Relaxed crystal structures

SrHSeI (P63mc), relaxed in r2SCAN+rVV10:
{"group": "P6_3mc", "cell": {"a": 5.027, "c": 11.441}, "sites": [["Sr", "2b", "1/3", "2/3", 0], ["H", "2a", 0, 0, 0.2106], ["Se", "2a", 0, 0, 0.0831], ["I", "2b", "1/3", "2/3", 0.3333]]}

SrI2 (Pnma), relaxed in r2SCAN+rVV10:
{"group": "Pnma", "cell": {"a": 12.339, "b": 4.887, "c": 8.419}, "sites": [["Sr", "4c", 0.3288, 0.25, 0.3699], ["I", "4c", 0.1069, 0.25, 0.1274], ["I", "4c", 0.1193, 0.25, 0.6184]]}

SrI2 (I41/amd), relaxed in r2SCAN+rVV10:
{"group": "I4_1/amd", "origin": 1, "cell": {"a": 6.518, "c": 13.448}, "sites": [["Sr", "4a", 0, 0, 0], ["I", "8e", 0, 0, 0.2425]]}

SrI2 (I4/m), relaxed in r2SCAN+rVV10:
{"group": "I4/m", "cell": {"a": 16.575, "c": 4.824}, "sites": [["Sr", "8h", 0.3464, 0.1743, 0], ["I", "8h", 0.1489, 0.1911, 0], ["I", "8h", 0.5423, 0.1627, 0]]}

SrI2 (Fd-3m), relaxed in r2SCAN+rVV10:
{"group": "Fd-3m", "origin": 2, "cell": {"a": 13.129}, "sites": [["Sr", "16d", 0.5, 0.5, 0.5], ["I", "32e", 0.2504, 0.2504, 0.2504]]}

SrI2 (P42/m), relaxed in r2SCAN+rVV10:
{"group": "P4_2/m", "cell": {"a": 15.826, "c": 4.795}, "sites": [["Sr", "2c", 0, 0.5, 0], ["Sr", "4j", 0.0213, 0.243, 0.5], ["I", "4j", 0.9142, 0.1541, 0], ["I", "4j", 0.1279, 0.3365, 0], ["I", "4j", 0.8933, 0.406, 0.5]]}

SrI2 (R-3m), relaxed in r2SCAN+rVV10:
{"group": "R-3m", "cell": {"a": 4.762, "c": 20.815}, "sites": [["Sr", "3a", 0, 0, 0], ["I", "6c", 0, 0, 0.2471]]}

SrI2 (P63/m), relaxed in r2SCAN+rVV10:
{"group": "P6_3/m", "cell": {"a": 14.688, "c": 4.777}, "sites": [["Sr", "6h", 0.3687, 0.0184, 0.25], ["I", "6h", 0.4606, 0.8556, 0.25], ["I", "6h", 0.1978, 0.8995, 0.75]]}

SrI2 (R-3), relaxed in r2SCAN+rVV10:
{"group": "R-3", "cell": {"a": 30.452, "c": 4.715}, "sites": [["Sr", "18f", 0.4353, 0.0075, 0.247], ["I", "18f", 0.4819, 0.9305, 0.2492], ["I", "18f", 0.3578, 0.9354, 0.7416]]}

SrI2 (R-3), relaxed in r2SCAN+rVV10:
{"group": "R-3", "cell": {"a": 16.638, "c": 11.681}, "sites": [["Sr", "18f", 0.081, 0.314, 0.5013], ["I", "18f", 0.0729, 0.3058, 0.0074], ["I", "18f", 0.1514, 0.6157, 0.009]]}

SrI2 (C2/m), relaxed in r2SCAN+rVV10:
{"group": "I2/m", "cell": {"a": 17.599, "b": 4.782, "c": 14.869, "beta": 87.03}, "sites": [["Sr", "4i", 0.3568, 0, 0.1878], ["Sr", "4i", 0.8433, 0, 0.3288], ["I", "4i", 0.1724, 0, 0.1636], ["I", "4i", 0.3846, 0.5, 0.0406], ["I", "4i", 0.7803, 0, 0.1249], ["I", "4i", 0.9625, 0.5, 0.2681]]}

SrI2 (C2/m), relaxed in r2SCAN+rVV10:
{"group": "C2/m", "cell": {"a": 22.317, "b": 4.774, "c": 15.983, "beta": 100.93}, "sites": [["Sr", "2c", 0, 0, 0.5], ["Sr", "4i", 0.1652, 0, 0.0324], ["Sr", "4i", 0.0115, 0.5, 0.2464], ["I", "4i", 0.244, 0, 0.8785], ["I", "4i", 0.0763, 0.5, 0.9422], ["I", "4i", 0.926, 0, 0.3023], ["I", "4i", 0.0859, 0.5, 0.4445], ["I", "4i", 0.1002, 0, 0.2001]]}

SrI2 (C2/m), relaxed in r2SCAN:
{"group": "C2/m", "cell": {"a": 22.792, "b": 4.838, "c": 16.176, "beta": 99.34}, "sites": [["Sr", "2c", 0, 0, 0.5], ["Sr", "4i", 0.1642, 0, 0.0295], ["Sr", "4i", 0.008, 0.5, 0.2443], ["I", "4i", 0.2491, 0, 0.8822], ["I", "4i", 0.0794, 0.5, 0.9395], ["I", "4i", 0.9266, 0, 0.3065], ["I", "4i", 0.0815, 0.5, 0.4379], ["I", "4i", 0.0931, 0, 0.1921]]}

SrI2 (C2/m), relaxed in LDA:
{"group": "C2/m", "cell": {"a": 22.049, "b": 4.668, "c": 15.39, "beta": 101.66}, "sites": [["Sr", "2c", 0, 0, 0.5], ["Sr", "4i", 0.1671, 0, 0.0344], ["Sr", "4i", 0.0145, 0.5, 0.2438], ["I", "4i", 0.2417, 0, 0.8754], ["I", "4i", 0.0761, 0.5, 0.9473], ["I", "4i", 0.9283, 0, 0.2965], ["I", "4i", 0.0861, 0.5, 0.4474], ["I", "4i", 0.1055, 0, 0.2064]]}
